Relaxed structures from a DFT study of interstitial H near the interface of Al2O3 on As-terminated In0.5Ga0.5As(001)

They can include metastable forms and reference structures, such as a clean host or a free molecule. Learned potentials proposed many of the starting structures, and made any amorphous part.

A periodic cell (Al58As56Ga24H5In24O81, charge -1), relaxed in r2SCAN:
248
Lattice="11.849 0 0 0 11.7451 0 -0.5169 -0.4714 31.2563" pbc="T T T"
H 9.075 9.32 0.045
As 7.57 6.917 0.069
As 7.978 2.169 0.21
As 4.151 4.68 0.222
As 1.094 0.846 0.298
H 5.337 5.661 0.284
As 10.868 5.013 0.431
As 0.882 6.688 0.551
As 10.086 10.296 0.618
As 3.635 9.433 0.657
In 6.005 8.623 1.396
In 0.123 2.89 1.565
Ga 2.802 11.524 1.636
In 5.787 3.001 1.706
Ga 8.687 0.247 1.801
Ga 8.954 5.931 1.758
In 11.767 8.715 1.936
Ga 2.772 5.8 1.957
As 4.205 1.363 3.062
As 7.395 10.227 3.068
As 10.228 1.58 3.181
As 7.478 4.402 3.177
As 4.33 7.294 3.188
As 1.526 4.222 3.346
As 1.513 10.203 3.335
As 10.116 7.334 3.4
In 5.801 11.665 4.58
In 11.69 -0.043 4.667
Ga 2.937 2.787 4.706
Ga 8.769 2.899 4.666
In 5.813 5.777 4.693
In 11.742 5.761 4.724
Ga 2.918 8.697 4.686
Ga 8.728 8.843 4.706
As 7.405 1.374 6.099
As 4.241 10.217 6.143
As 1.507 1.361 6.157
As 4.261 4.271 6.183
As 10.11 4.335 6.192
As 1.521 7.243 6.152
As 7.384 7.307 6.152
As 10.124 10.241 6.182
Ga 2.856 -0.104 7.623
Ga 8.752 -0.054 7.611
In -0.101 2.847 7.605
In 5.845 2.809 7.643
Ga 2.854 5.753 7.595
Ga 8.748 5.838 7.616
In -0.107 8.718 7.601
In 5.802 8.747 7.646
As 4.218 1.357 9.116
As 10.131 1.386 9.073
As 1.48 4.323 9.086
As 7.399 4.346 9.097
As 4.194 7.228 9.067
As 10.119 7.277 9.102
As 1.485 10.18 9.097
As 7.409 10.225 9.104
In -0.131 -0.089 10.545
Ga 2.84 2.849 10.539
Ga 8.781 2.868 10.52
In -0.168 5.751 10.548
Ga 2.829 8.663 10.539
In 5.819 -0.092 10.611
In 5.755 5.774 10.572
Ga 8.757 8.757 10.573
As 1.439 1.425 11.999
As 7.425 1.452 12.029
As 1.419 7.214 12.009
As 7.358 7.264 12.012
As 4.234 10.092 11.997
As 4.177 4.286 12.069
As 10.127 4.254 12.056
As 10.138 10.214 12.057
Ga 2.837 -0.122 13.305
Ga 8.7 5.748 13.412
Ga 8.809 0.021 13.489
Ga 2.715 5.71 13.487
In -0.141 8.687 13.514
In -0.126 2.824 13.606
In 5.838 2.875 13.562
In 5.798 8.673 13.597
As 4.176 1.279 14.795
As 1.472 10.284 14.824
As 4.048 7.152 14.938
As 10.011 7.175 14.884
As 7.458 10.305 14.896
As 1.423 4.284 15.148
As 7.355 4.455 15.065
As 10.162 1.379 15.158
Ga 8.824 8.815 16.328
Ga 2.886 8.887 16.28
In 5.662 -0.177 16.368
Ga 2.813 2.554 16.411
Ga 8.724 2.962 16.479
In 11.553 5.808 16.499
In -0.058 -0.207 16.615
In 5.545 5.748 16.582
As 0.792 7.999 17.509
As 6.618 7.997 17.52
H 8.441 0.36 17.751
As 2.141 0.616 17.793
As 7.333 1.396 17.77
As 4.574 3.549 17.767
As 10.682 9.492 17.944
As 4.705 9.63 17.872
As 9.988 4.53 18.249
H 1.124 7.717 18.962
Al 2.994 3.95 19.44
O 1.389 4.66 19.746
O 9.585 -0.258 19.752
O 6.861 5.894 19.826
Al -0.183 3.741 19.862
Al 6.903 7.841 19.919
O -0.025 1.952 19.969
Al 8.617 5.708 19.984
Al 1.557 1.055 20.088
Al 7.441 1.748 20.204
O 6.923 9.607 20.215
O 4.49 0.35 20.337
O 8.758 7.479 20.415
Al 10.382 1.037 20.508
O 9.116 2.327 20.523
Al 8.311 10.664 20.537
O 2.724 2.498 20.648
O 3.797 5.163 20.566
Al 5.6 10.815 20.628
O 6.069 2.792 20.717
Al 4.471 1.961 20.786
O 7.102 0.166 20.947
Al 5.454 5.742 20.876
Al 2.103 5.841 21.038
O 5.428 7.51 21.082
O 1.124 -0.129 21.284
O 2.607 7.52 21.402
O 11.118 3.873 21.579
O 8.715 4.956 21.613
O 0.358 6.393 21.587
Al 9.825 8.234 21.679
O -0.33 8.889 21.852
O 9.105 9.859 21.896
Al 9.313 3.318 22.015
Al 4.118 8.309 22.014
O 4.712 10.025 22.022
O 10.481 0.72 22.283
O 6.215 5.127 22.404
Al 1.058 7.848 22.395
Al 0.627 10.398 22.38
O 4.381 2.664 22.506
Al 6.154 3.328 22.472
O 1.951 4.763 22.497
O 7.771 2.541 22.643
Al 0.15 4.997 22.622
Al 2.681 3.205 22.758
Al 7.897 5.895 22.937
O 9.27 7.155 23.011
O 1.902 9.386 23.048
Al 11.386 1.822 23.343
O 1.21 2.41 23.303
Al 9.703 10.818 23.253
Al 4.763 10.967 23.588
O 5.852 0.745 23.72
O 10.079 2.984 23.662
O 4.076 7.697 23.71
O 11.387 10.715 23.834
O 8.438 0.008 24.022
Al 7.433 1.465 24.014
O 3.503 0.499 24.118
O 1.215 7.265 24.083
O 7.064 7.06 24.222
O 6.096 3.135 24.315
O 11.401 5.165 24.304
Al 4.602 1.931 24.437
O 8.286 4.843 24.392
O 6.108 10.027 24.397
O 9.029 9.431 24.543
O 3.189 3.293 24.613
Al 2.552 8.539 24.582
Al 8.782 7.706 24.651
Al 5.364 7.152 24.776
Al 9.932 4.268 24.892
O 3.729 9.949 24.853
O -0.061 1.381 25.02
Al 7.69 10.438 25.006
Al 6.663 4.596 25.14
Al 1.49 2.383 25.21
O 5.097 5.448 25.264
Al 0.801 6.04 25.321
Al -0.155 -0.305 25.417
Al 2.989 -0.314 25.678
O 7.839 1.614 25.816
Al 3.578 4.6 25.817
O 2.463 5.892 25.939
O 9.518 6.969 26.005
Al 5.282 9.82 26.006
O 1.324 10.729 25.975
O 0.934 3.7 26.208
O 2.425 1.292 26.269
O 4.896 1.968 26.259
O 5.256 8.064 26.286
O 2.188 8.416 26.338
O 9.822 3.399 26.417
O 10.274 -0.01 26.473
Al 9.474 1.613 26.596
O 7.082 10.172 26.635
Al 6.51 2.299 26.783
O 6.805 4.048 26.773
O 0.27 6.673 26.884
O 4.4 11.113 26.867
Al 10.578 7.482 27.289
O 11.108 9.199 27.297
O 3.435 3.833 27.446
Al 1.103 9.53 27.377
Al 3.45 2.018 27.544
Al 2.085 6.946 27.506
Al 1.068 3.654 27.959
Al 5.165 7.571 28.017
Al 10.563 10.773 27.996
Al 9.65 3.663 28.258
O 3.783 6.495 28.262
O 6.574 6.551 28.258
Al 7.627 9.97 28.327
O 9.326 1.895 28.353
O 6.836 1.974 28.44
Al 6.725 4.826 28.378
O 0.389 11.11 28.414
O 1.797 2.106 28.583
O 8.351 8.446 28.565
Al 4.706 11.198 28.643
O 11.305 4.04 28.657
O 1.625 5.253 28.732
O 1.738 8.417 28.687
O 4.672 9.126 28.737
O 8.983 11.099 28.7
O 8.444 4.847 28.759
O 4.398 1.311 28.91
O 10.314 6.701 28.881
Al 3.568 4.859 28.993
O 6.488 11.148 29.046
O 2.917 10.997 29.126
Al 7.947 0.782 29.215
O 5.35 4.053 29.161
Al 8.392 6.804 29.192
Al 1.52 0.445 29.341
Al -0.201 5.609 29.503
Al 3.044 9.245 29.585
Al 5.611 2.343 29.714
H 10.256 10.262 30.62

A periodic cell (Al58As56Ga24H5In24O81, charge +1), relaxed in r2SCAN:
248
Lattice="11.849 0 0 0 11.7451 0 -0.5169 -0.4714 31.2563" pbc="T T T"
As 7.903 2.022 0.241
As 4.147 4.732 0.218
As 2.012 1.511 0.29
As 8.098 7.691 0.266
As 10.633 4.918 0.356
H 5.224 5.806 0.384
As 0.696 6.551 0.448
As 3.48 9.389 0.615
As 9.542 9.671 0.646
In 0.313 3.05 1.326
In 5.77 8.659 1.561
In 5.696 2.977 1.692
Ga 2.823 11.49 1.699
Ga 8.334 11.664 1.687
Ga 2.635 5.736 1.923
Ga 9.002 5.948 1.914
In 11.684 8.62 1.877
H 10.542 2.098 2.295
As 4.21 1.317 3.138
As 7.381 4.425 3.136
As 4.173 7.202 3.211
As 7.186 10.121 3.249
As 9.827 1.168 3.29
As 1.402 10.172 3.262
As 1.443 4.173 3.388
As 10.155 7.309 3.533
Ga 2.888 2.733 4.725
Ga 8.605 2.877 4.683
In 5.72 5.743 4.73
Ga 2.801 8.669 4.689
In 11.706 5.682 4.847
Ga 8.656 8.758 4.795
In 11.664 11.595 4.753
In 5.7 11.657 4.76
As 1.441 1.33 6.176
As 7.328 1.37 6.185
As 4.181 4.228 6.205
As 10.02 4.238 6.203
As 1.459 7.221 6.201
As 7.293 7.244 6.196
As 4.113 10.15 6.188
As 10.041 10.19 6.236
Ga 2.799 5.724 7.638
Ga 8.667 5.763 7.649
Ga 8.696 -0.08 7.676
In 5.746 2.789 7.723
In 11.674 2.79 7.655
In 5.715 8.705 7.693
In 11.665 8.668 7.672
Ga 2.76 11.591 7.676
As 4.135 1.302 9.148
As 10.077 1.339 9.124
As 1.414 4.287 9.098
As 7.33 4.304 9.142
As 4.135 7.179 9.11
As 10.04 7.208 9.121
As 1.407 10.136 9.143
As 7.335 10.189 9.122
In 11.661 -0.131 10.607
Ga 2.773 2.812 10.568
Ga 8.724 2.828 10.563
In 5.701 5.742 10.629
In 11.625 5.71 10.585
Ga 2.769 8.621 10.581
Ga 8.689 8.713 10.595
In 5.757 -0.131 10.653
As 1.389 1.39 12.027
As 1.365 7.174 12.034
As 7.306 7.234 12.042
As 4.181 10.045 12.024
As 7.37 1.412 12.05
As 4.121 4.24 12.089
As 10.078 4.212 12.081
As 10.075 10.162 12.076
Ga 2.793 -0.159 13.33
Ga 8.659 5.716 13.434
Ga 8.762 -0.018 13.51
Ga 2.671 5.672 13.511
In -0.189 8.655 13.543
In -0.166 2.792 13.638
In 5.795 2.843 13.589
In 5.751 8.639 13.638
As 4.139 1.242 14.806
As 1.429 10.252 14.842
As 9.971 7.141 14.899
As 7.416 10.274 14.913
As 4.005 7.108 14.962
As 7.32 4.422 15.076
As 10.129 1.335 15.166
As 1.391 4.25 15.165
Ga 8.786 8.783 16.339
Ga 2.848 8.856 16.298
In 5.623 -0.204 16.388
Ga 2.782 2.517 16.424
Ga 8.702 2.929 16.478
In 11.529 5.785 16.505
In -0.09 -0.236 16.644
In 5.519 5.712 16.603
As 0.759 7.971 17.522
As 6.584 7.97 17.513
H 8.424 0.317 17.728
As 2.13 0.577 17.797
As 7.321 1.359 17.763
As 4.566 3.493 17.769
As 4.672 9.599 17.882
As 10.646 9.46 17.954
As 9.984 4.496 18.239
H 1.089 7.686 18.974
Al 3.001 3.958 19.43
O 9.595 -0.252 19.73
O 1.397 4.663 19.734
Al -0.169 3.734 19.849
O 6.875 5.89 19.811
Al 6.917 7.84 19.904
O 0.001 1.946 19.963
Al 8.63 5.705 19.958
Al 1.58 1.047 20.091
Al 7.468 1.74 20.185
O 6.937 9.611 20.184
O 4.511 0.362 20.298
O 8.77 7.478 20.392
Al 10.401 1.037 20.485
O 9.14 2.325 20.504
Al 8.324 10.665 20.516
O 3.813 5.167 20.55
Al 5.612 10.818 20.592
Al 4.509 1.978 20.73
O 2.739 2.51 20.668
O 6.107 2.807 20.685
O 7.115 0.165 20.939
Al 5.472 5.743 20.863
Al 2.118 5.849 21.025
O 5.451 7.51 21.074
O 1.165 -0.13 21.295
O 2.623 7.521 21.408
O 11.142 3.86 21.573
O 8.741 4.954 21.587
O 0.372 6.397 21.579
Al 9.853 8.243 21.643
O -0.305 8.895 21.859
O 9.132 9.867 21.873
Al 9.336 3.318 21.993
Al 4.141 8.311 21.994
O 4.72 10.031 21.988
O 10.508 0.72 22.263
Al 6.187 3.332 22.44
O 6.242 5.132 22.394
Al 1.071 7.836 22.409
Al 0.664 10.395 22.378
O 4.428 2.652 22.479
O 1.971 4.758 22.476
O 7.795 2.541 22.619
Al 0.172 4.996 22.605
Al 2.71 3.188 22.67
Al 7.932 5.904 22.899
O 9.308 7.155 22.973
O 1.918 9.373 23.063
Al 9.752 10.846 23.21
Al 11.414 1.834 23.316
O 1.246 2.406 23.274
Al 4.793 10.966 23.549
O 5.896 0.73 23.737
O 10.091 2.977 23.651
O 4.113 7.707 23.702
O 11.429 10.747 23.83
O 8.48 0.018 23.995
Al 7.475 1.472 23.993
O 3.536 0.501 24.075
O 1.249 7.23 24.098
O 7.11 7.073 24.197
O 6.129 3.14 24.293
O 11.426 5.156 24.288
O 6.135 9.985 24.337
Al 4.636 1.935 24.391
O 8.318 4.853 24.364
O 9.073 9.439 24.518
O 3.232 3.311 24.574
Al 8.827 7.716 24.601
Al 2.59 8.523 24.558
Al 5.419 7.185 24.755
O 3.76 9.955 24.833
Al 9.955 4.276 24.864
Al 7.714 10.437 24.929
O -0.036 1.434 25.017
Al 6.695 4.611 25.086
Al 1.538 2.426 25.152
O 5.149 5.479 25.24
Al 0.856 5.96 25.328
Al -0.116 -0.26 25.4
Al 3.022 -0.297 25.636
O 7.903 1.652 25.795
Al 3.639 4.618 25.766
O 2.542 5.925 25.934
O 9.568 6.969 25.953
Al 5.318 9.839 25.956
O 1.353 10.78 26.003
O 1.004 3.79 26.145
O 2.468 1.327 26.209
O 4.944 1.973 26.227
O 5.337 8.081 26.295
O 2.227 8.448 26.318
O 9.871 3.444 26.42
O 10.328 0.03 26.479
Al 9.533 1.655 26.577
O 7.109 10.252 26.569
Al 6.558 2.317 26.74
O 6.83 4.078 26.737
O 4.433 11.125 26.829
O 0.324 6.65 26.907
Al 10.628 7.522 27.2
O 11.16 9.229 27.258
O 3.528 3.861 27.414
Al 1.146 9.548 27.355
Al 3.507 2.045 27.469
Al 2.179 6.984 27.45
Al 1.111 3.684 27.902
Al 5.232 7.61 28.027
Al 10.599 10.794 27.973
Al 7.663 10.025 28.24
Al 9.698 3.706 28.259
Al 6.76 4.818 28.335
O 3.854 6.531 28.256
O 9.369 1.933 28.351
O 6.882 2.029 28.42
O 6.602 6.555 28.407
O 8.352 8.474 28.41
O 1.817 2.134 28.483
O 0.397 11.112 28.479
O 11.361 4.116 28.631
Al 4.744 11.218 28.59
O 8.471 4.896 28.749
O 1.709 5.274 28.682
O 1.777 8.416 28.662
O 9.032 11.111 28.711
O 10.338 6.763 28.802
O 4.722 9.154 28.754
O 4.419 1.333 28.861
Al 3.626 4.884 28.951
O 6.53 11.193 28.983
Al 8.436 6.847 29.058
O 2.953 11.002 29.065
Al 1.579 0.469 29.244
Al 7.988 0.81 29.178
O 5.415 4.087 29.21
Al -0.064 5.751 29.276
Al 3.076 9.264 29.548
Al 5.633 2.336 29.677
H 9.41 9.424 30.464

A periodic cell (Al58As56Ga24H5In24O81, charge +1), relaxed in r2SCAN:
248
Lattice="11.849 0 0 0 11.7451 0 -0.5169 -0.4714 31.2563" pbc="T T T"
As 1.021 0.818 0.197
As 7.9 2.05 0.226
As 4.134 4.717 0.208
As 8.077 7.687 0.245
As 10.655 4.881 0.384
H 5.239 5.746 0.402
As 0.679 6.543 0.472
As 3.452 9.351 0.624
As 9.535 9.652 0.608
In 0.022 2.843 1.505
In 5.771 8.696 1.542
Ga 2.664 11.474 1.602
Ga 8.383 11.686 1.649
In 5.693 2.932 1.669
Ga 2.617 5.73 1.896
Ga 9.03 5.963 1.871
In 11.679 8.644 1.872
H 11.072 0.217 1.997
As 10.221 1.143 2.869
As 4.09 1.322 3.025
As 7.386 4.417 3.103
As 4.189 7.186 3.184
As 7.21 10.157 3.213
As 1.417 4.145 3.318
As 1.412 10.131 3.316
As 10.136 7.322 3.522
In 5.628 11.671 4.631
Ga 2.845 2.744 4.693
In 5.708 5.737 4.727
Ga 2.825 8.64 4.687
In 11.728 5.696 4.776
Ga 8.637 8.768 4.782
In 11.625 11.577 4.753
Ga 8.418 3.144 4.924
As 7.3 1.343 6.118
As 1.423 1.323 6.154
As 4.167 4.212 6.187
As 1.461 7.208 6.191
As 7.28 7.25 6.187
As 4.123 10.169 6.162
As 10.016 10.182 6.241
As 10.066 4.318 6.254
Ga 2.795 5.718 7.629
Ga 8.69 -0.077 7.67
In 5.741 2.792 7.708
In 11.688 2.776 7.663
Ga 8.657 5.822 7.685
In 5.71 8.725 7.678
In 11.67 8.67 7.654
Ga 2.759 11.599 7.652
As 4.135 1.303 9.136
As 10.061 1.35 9.114
As 1.414 4.292 9.099
As 7.324 4.313 9.129
As 4.129 7.19 9.09
As 10.049 7.24 9.14
As 1.408 10.145 9.124
As 7.325 10.201 9.118
In 11.657 -0.127 10.591
Ga 2.777 2.819 10.563
Ga 8.715 2.842 10.56
In 11.624 5.715 10.588
In 5.692 5.756 10.617
Ga 2.766 8.629 10.568
Ga 8.687 8.738 10.603
In 5.75 -0.122 10.653
As 1.385 1.396 12.014
As 7.365 1.423 12.046
As 1.364 7.185 12.027
As 7.302 7.244 12.033
As 4.175 10.052 12.017
As 4.121 4.25 12.082
As 10.073 4.219 12.076
As 10.075 10.181 12.077
Ga 2.788 -0.151 13.323
Ga 8.655 5.726 13.429
Ga 8.759 -0.001 13.512
Ga 2.669 5.683 13.505
In -0.19 8.665 13.539
In -0.168 2.798 13.631
In 5.793 2.856 13.588
In 5.747 8.649 13.633
As 4.136 1.252 14.798
As 1.425 10.262 14.836
As 9.968 7.15 14.892
As 7.412 10.285 14.908
As 4.002 7.119 14.953
As 7.319 4.433 15.073
As 10.126 1.348 15.166
As 1.388 4.261 15.155
Ga 8.781 8.792 16.332
Ga 2.846 8.867 16.29
In 5.619 -0.192 16.386
Ga 2.78 2.53 16.416
Ga 8.699 2.941 16.482
In 11.526 5.794 16.499
In -0.092 -0.226 16.641
In 5.514 5.724 16.598
As 0.756 7.98 17.514
As 6.582 7.979 17.51
H 8.419 0.328 17.728
As 2.129 0.588 17.787
As 7.316 1.37 17.765
As 4.565 3.508 17.757
As 10.642 9.468 17.946
As 4.668 9.606 17.874
As 9.986 4.507 18.238
H 1.084 7.693 18.966
Al 3.007 3.958 19.432
O 9.602 -0.239 19.726
O 1.404 4.668 19.738
O 6.876 5.896 19.81
Al -0.166 3.748 19.851
Al 6.919 7.847 19.902
O 0 1.962 19.955
Al 8.63 5.71 19.961
Al 1.578 1.063 20.081
Al 7.467 1.75 20.191
O 6.941 9.62 20.176
O 4.52 0.364 20.299
O 8.772 7.484 20.389
Al 10.403 1.051 20.484
O 9.139 2.338 20.505
Al 8.332 10.672 20.507
O 3.82 5.167 20.551
Al 5.625 10.828 20.604
Al 4.504 1.975 20.749
O 2.744 2.509 20.656
O 6.1 2.808 20.694
O 7.126 0.172 20.943
Al 5.475 5.75 20.866
Al 2.127 5.847 21.029
O 5.455 7.517 21.074
O 1.153 -0.116 21.278
O 2.632 7.523 21.396
O 11.146 3.869 21.577
O 8.742 4.96 21.589
O 0.383 6.396 21.585
Al 9.853 8.246 21.643
O -0.3 8.899 21.835
O 9.134 9.87 21.865
Al 9.34 3.326 22
Al 4.143 8.321 21.994
O 4.734 10.039 21.995
O 10.503 0.737 22.263
Al 6.184 3.336 22.448
O 6.243 5.136 22.396
Al 1.081 7.853 22.384
Al 0.664 10.404 22.36
O 4.42 2.658 22.488
O 1.983 4.764 22.487
O 7.798 2.551 22.624
Al 0.183 4.996 22.614
Al 2.71 3.195 22.711
Al 7.931 5.905 22.905
O 9.303 7.161 22.973
O 1.938 9.393 23.029
Al 9.748 10.85 23.2
Al 11.413 1.84 23.323
O 1.243 2.412 23.292
Al 4.801 10.974 23.557
O 5.898 0.741 23.729
O 10.1 2.995 23.659
O 4.109 7.715 23.7
O 11.423 10.737 23.807
O 8.482 0.019 23.993
Al 7.481 1.474 23.991
O 3.539 0.509 24.093
O 1.24 7.284 24.083
O 7.104 7.068 24.207
O 6.124 3.147 24.299
O 11.446 5.165 24.304
O 6.144 10 24.347
Al 4.64 1.938 24.405
O 8.319 4.856 24.369
Al 2.591 8.557 24.547
O 9.074 9.437 24.515
O 3.226 3.296 24.595
Al 8.825 7.716 24.606
Al 5.408 7.184 24.759
O 3.775 9.962 24.831
Al 9.961 4.291 24.88
Al 7.725 10.441 24.938
O -0.041 1.408 25.012
Al 6.688 4.623 25.089
Al 1.53 2.393 25.186
O 5.129 5.479 25.246
Al 0.833 6.052 25.312
Al -0.122 -0.286 25.386
Al 3.027 -0.303 25.646
O 7.911 1.655 25.788
Al 3.619 4.611 25.78
O 2.499 5.899 25.928
O 9.578 6.961 25.949
O 1.362 10.737 25.929
Al 5.328 9.841 25.965
O 4.948 1.957 26.236
O 0.99 3.699 26.214
O 2.461 1.298 26.256
O 5.339 8.083 26.297
O 2.245 8.432 26.308
O 9.869 3.448 26.428
O 10.326 0.019 26.472
Al 9.544 1.653 26.572
O 7.12 10.249 26.577
Al 6.564 2.316 26.733
O 6.824 4.079 26.736
O 0.315 6.679 26.906
O 4.425 11.103 26.856
Al 10.609 7.53 27.222
O 11.158 9.229 27.259
Al 1.151 9.545 27.33
O 3.534 3.849 27.425
Al 3.514 2.031 27.498
Al 2.169 6.977 27.454
Al 1.109 3.648 27.955
Al 5.226 7.605 28.027
Al 10.635 10.805 27.977
O 3.849 6.518 28.241
Al 7.693 10.01 28.241
O 9.385 1.918 28.349
Al 9.7 3.696 28.269
Al 6.76 4.818 28.333
O 6.904 2.018 28.407
O 6.601 6.554 28.401
O 8.384 8.452 28.383
O 0.474 11.113 28.371
O 1.863 2.126 28.583
O 1.786 8.427 28.649
Al 4.761 11.205 28.616
O 11.358 4.095 28.668
O 8.469 4.887 28.75
O 1.701 5.268 28.694
O 9.059 11.099 28.714
O 10.341 6.745 28.815
O 4.725 9.142 28.772
O 4.451 1.324 28.872
Al 3.625 4.878 28.951
O 6.556 11.174 28.992
Al 8.438 6.832 29.062
Al 8.007 0.797 29.172
O 5.423 4.082 29.213
O 2.991 11.015 29.155
Al 1.587 0.451 29.303
Al -0.07 5.731 29.308
Al 3.077 9.256 29.564
Al 5.665 2.334 29.668
H 9.445 9.36 30.433

A periodic cell (Al58As56Ga24H5In24O81, charge +1), relaxed in r2SCAN:
248
Lattice="11.849 0 0 0 11.7451 0 -0.5169 -0.4714 31.2563" pbc="T T T"
As 0.978 0.753 0.228
As 7.937 2.049 0.23
As 4.148 4.745 0.211
As 8.109 7.706 0.26
As 10.7 4.932 0.371
H 5.257 5.773 0.386
As 0.725 6.598 0.463
As 3.47 9.366 0.63
As 9.564 9.686 0.63
In 0.392 3.006 1.269
In 5.783 8.692 1.549
Ga 2.719 11.492 1.622
In 5.73 2.986 1.678
Ga 8.379 11.695 1.663
Ga 2.655 5.787 1.914
Ga 9.024 5.953 1.893
In 11.684 8.654 1.889
H 10.522 2.223 2.346
As 4.137 1.336 3.019
As 7.395 4.435 3.129
As 4.199 7.221 3.213
As 7.205 10.156 3.218
As 9.849 1.21 3.277
As 1.461 4.181 3.333
As 1.418 10.16 3.289
As 10.147 7.322 3.523
Ga 2.881 2.744 4.689
Ga 8.589 2.865 4.683
In 5.727 5.743 4.722
Ga 2.801 8.659 4.698
In 11.669 11.612 4.734
In 5.64 11.668 4.668
In 11.694 5.67 4.803
Ga 8.647 8.774 4.782
As 7.27 1.363 6.143
As 1.442 1.349 6.156
As 4.176 4.227 6.182
As 10.011 4.242 6.183
As 1.445 7.2 6.18
As 7.289 7.257 6.184
As 4.11 10.167 6.167
As 10.034 10.21 6.211
Ga 8.665 -0.072 7.64
In 11.666 2.8 7.639
Ga 2.788 5.72 7.622
Ga 8.665 5.774 7.632
In 11.654 8.674 7.641
In 5.733 2.794 7.709
In 5.709 8.721 7.675
Ga 2.756 11.605 7.657
As 4.125 1.311 9.139
As 10.055 1.345 9.091
As 1.405 4.29 9.088
As 7.322 4.313 9.12
As 4.124 7.188 9.084
As 10.035 7.219 9.104
As 1.397 10.143 9.115
As 7.326 10.198 9.108
Ga 8.715 2.837 10.543
In 5.748 -0.121 10.64
In 11.644 -0.124 10.577
Ga 2.762 2.818 10.56
In 11.617 5.721 10.571
In 5.691 5.753 10.607
Ga 2.759 8.63 10.559
Ga 8.682 8.721 10.581
As 1.372 1.394 12.009
As 7.362 1.423 12.036
As 1.356 7.186 12.019
As 7.296 7.242 12.025
As 4.169 10.054 12.006
As 10.068 4.221 12.063
As 4.113 4.25 12.073
As 10.066 10.172 12.06
Ga 2.781 -0.15 13.315
Ga 8.649 5.724 13.419
Ga 8.752 -0.008 13.497
Ga 2.662 5.683 13.497
In -0.198 8.666 13.53
In -0.178 2.8 13.623
In 5.787 2.854 13.577
In 5.74 8.649 13.621
As 4.129 1.252 14.791
As 1.42 10.261 14.831
As 3.996 7.12 14.947
As 9.961 7.149 14.885
As 7.405 10.283 14.9
As 1.381 4.26 15.149
As 7.313 4.431 15.066
As 10.119 1.345 15.156
Ga 8.775 8.791 16.325
Ga 2.84 8.865 16.286
In 5.613 -0.194 16.378
Ga 2.775 2.53 16.411
Ga 8.692 2.936 16.472
In 11.519 5.794 16.494
In -0.098 -0.226 16.633
In 5.509 5.724 16.59
As 0.749 7.98 17.511
As 6.577 7.977 17.509
H 8.415 0.325 17.725
As 2.122 0.589 17.785
As 7.312 1.367 17.761
As 4.559 3.508 17.755
As 10.634 9.469 17.939
As 4.664 9.606 17.87
As 9.982 4.504 18.237
H 1.076 7.69 18.962
Al 3.002 3.956 19.431
O 9.598 -0.242 19.729
O 1.4 4.666 19.74
O 6.873 5.894 19.812
Al -0.171 3.746 19.85
Al 6.915 7.844 19.901
O -0.005 1.959 19.957
Al 8.628 5.707 19.959
Al 1.574 1.059 20.08
Al 7.462 1.746 20.185
O 6.936 9.616 20.179
O 4.513 0.361 20.305
O 8.769 7.482 20.39
Al 10.399 1.049 20.485
O 9.133 2.334 20.508
Al 8.326 10.669 20.508
O 3.816 5.164 20.552
Al 5.618 10.824 20.604
Al 4.5 1.974 20.748
O 2.74 2.508 20.661
O 6.098 2.804 20.696
O 7.121 0.169 20.941
Al 5.471 5.747 20.866
Al 2.125 5.844 21.03
O 5.452 7.514 21.077
O 1.149 -0.117 21.28
O 2.63 7.52 21.401
O 11.143 3.865 21.578
O 8.738 4.957 21.589
O 0.381 6.393 21.587
Al 9.848 8.244 21.643
O -0.304 8.895 21.837
O 9.129 9.868 21.868
Al 9.335 3.324 22
Al 4.141 8.318 21.997
O 4.729 10.037 21.999
O 10.499 0.734 22.265
Al 6.181 3.332 22.45
O 6.239 5.133 22.398
Al 1.078 7.85 22.385
Al 0.659 10.401 22.36
O 4.418 2.654 22.491
O 1.981 4.761 22.489
O 7.794 2.549 22.63
Al 0.181 4.991 22.614
Al 2.707 3.19 22.705
Al 7.926 5.902 22.903
O 9.295 7.16 22.974
O 1.933 9.392 23.032
Al 9.744 10.851 23.2
Al 11.411 1.84 23.322
O 1.242 2.408 23.294
Al 4.795 10.973 23.561
O 5.894 0.739 23.738
O 10.098 2.994 23.66
O 4.106 7.715 23.705
O 11.418 10.732 23.809
O 8.476 0.016 23.997
Al 7.478 1.472 23.995
O 3.534 0.509 24.102
O 1.238 7.282 24.085
O 7.098 7.061 24.214
O 6.119 3.147 24.304
O 11.445 5.164 24.304
Al 4.637 1.938 24.41
O 8.315 4.854 24.368
O 6.137 9.997 24.353
Al 2.588 8.555 24.548
O 9.067 9.432 24.522
O 3.223 3.292 24.6
Al 8.818 7.711 24.608
Al 5.402 7.183 24.766
O 3.769 9.962 24.839
Al 9.957 4.292 24.877
Al 7.719 10.438 24.941
O -0.043 1.407 25.012
Al 6.685 4.625 25.09
Al 1.53 2.39 25.187
O 5.124 5.477 25.254
Al 0.832 6.05 25.312
Al -0.126 -0.288 25.384
Al 3.022 -0.303 25.654
O 7.909 1.657 25.79
Al 3.614 4.606 25.785
O 2.496 5.895 25.933
O 9.574 6.953 25.948
O 1.356 10.739 25.939
Al 5.321 9.842 25.971
O 4.945 1.959 26.245
O 0.989 3.694 26.217
O 2.456 1.298 26.268
O 5.335 8.084 26.304
O 2.24 8.43 26.31
O 9.867 3.45 26.427
O 10.322 0.018 26.469
Al 9.544 1.654 26.569
O 7.112 10.253 26.581
Al 6.564 2.319 26.737
O 6.825 4.083 26.739
O 0.313 6.675 26.907
O 4.417 11.103 26.866
Al 10.606 7.525 27.218
O 11.153 9.224 27.252
Al 1.144 9.538 27.329
O 3.522 3.844 27.435
Al 3.513 2.025 27.508
Al 2.166 6.974 27.456
Al 1.11 3.646 27.955
Al 5.223 7.608 28.034
Al 10.623 10.797 27.969
O 3.847 6.519 28.244
Al 7.685 10.012 28.246
O 9.388 1.921 28.347
Al 9.699 3.699 28.263
Al 6.761 4.823 28.336
O 6.905 2.016 28.41
O 6.598 6.559 28.417
O 8.383 8.457 28.387
O 0.456 11.104 28.385
O 1.85 2.119 28.603
Al 4.756 11.205 28.627
O 11.358 4.095 28.665
O 1.699 5.267 28.698
O 1.782 8.428 28.652
O 9.054 11.1 28.712
O 8.469 4.888 28.756
O 10.34 6.748 28.815
O 4.715 9.146 28.777
O 4.45 1.325 28.887
Al 3.623 4.88 28.957
O 6.55 11.173 29.001
Al 8.44 6.84 29.073
Al 8.013 0.801 29.174
O 5.426 4.08 29.213
O 2.978 11.023 29.169
Al 1.562 0.444 29.309
Al -0.075 5.732 29.309
Al 3.069 9.26 29.568
Al 5.671 2.335 29.674
H 9.458 9.419 30.455
